Relaxed surfaces of CoIr2Te6 (C2/m)

Miller indices refer to the conventional cell with roughly a = 20.2 Å, b = 3.9 Å, c = 5.4 Å, beta = 90.1°. A slab's termination, or an adsorbate's site, needn't be the most stable one. Unless it was free, the lattice is the bulk crystal's, which may come from another functional.

A (001) slab (3 Co, 6 Ir and 18 Te atoms), relaxed in r2SCAN:
27
Lattice="3.9046 0 0 1.9523 10.0864 0 0 0 28.3279" pbc="T T F"
Te 3.905 2.099 7.134
Te 1.952 5.58 7.201
Te 3.905 9.038 7.228
Ir 1.952 3.254 8.534
Ir 3.905 6.759 8.618
Co 1.952 10.059 8.589
Te 1.952 0.983 9.879
Te 3.905 4.439 9.901
Te 1.952 7.898 9.974
Te 3.905 2.085 12.782
Te 1.952 5.524 12.783
Te 3.905 8.975 12.858
Ir 1.952 3.243 14.151
Ir 3.905 6.679 14.177
Co 1.952 10.005 14.164
Te 1.952 0.948 15.47
Te 3.905 4.399 15.544
Te 1.952 7.838 15.546
Te 3.905 2.024 18.354
Te 1.952 5.484 18.427
Te 3.905 8.939 18.449
Ir 1.952 3.163 19.71
Co 1.952 9.95 19.739
Ir 3.905 6.669 19.794
Te 1.952 0.885 21.1
Te 3.905 4.342 21.127
Te 1.952 7.824 21.194
